Relaxed crystal structures

Ir2F9 (P1), relaxed in r2SCAN:
{"group": "P1", "cell": {"a": 5.034, "b": 5.079, "c": 7.056, "alpha": 82.48, "beta": 105.35, "gamma": 119.65}, "sites": [["Ir", "1a", 0.3857, 0.6667, 0.157], ["Ir", "1a", 0.5892, 0.3235, 0.8202], ["F", "1a", 0.3265, -0.0063, -0.0119], ["F", "1a", -0.0041, 0.35, -0.0107], ["F", "1a", 0.6411, 0.6404, -0.012], ["F", "1a", 0.7543, 0.9664, 0.2971], ["F", "1a", 0.1437, 0.682, 0.3079], ["F", "1a", 0.4176, 0.3476, 0.3045], ["F", "1a", 0.8283, 0.6419, 0.671], ["F", "1a", 0.5568, 0.0258, 0.6792], ["F", "1a", 0.22, 0.3096, 0.6712]]}

CuIrF7 (C2/m), relaxed in r2SCAN:
{"group": "C2/m", "cell": {"a": 10.743, "b": 8.298, "c": 6.412, "beta": 96.46}, "sites": [["Cu", "4g", 0, 0.1707, 0], ["Ir", "4i", 0.7002, 0, 0.1807], ["F", "4i", 0.9305, 0, 0.8314], ["F", "8j", 0.8244, 0.1621, 0.1741], ["F", "8j", 0.5713, 0.1661, 0.1925], ["F", "4i", 0.6683, 0, 0.8933], ["F", "4i", 0.7223, 0, 0.4683]]}
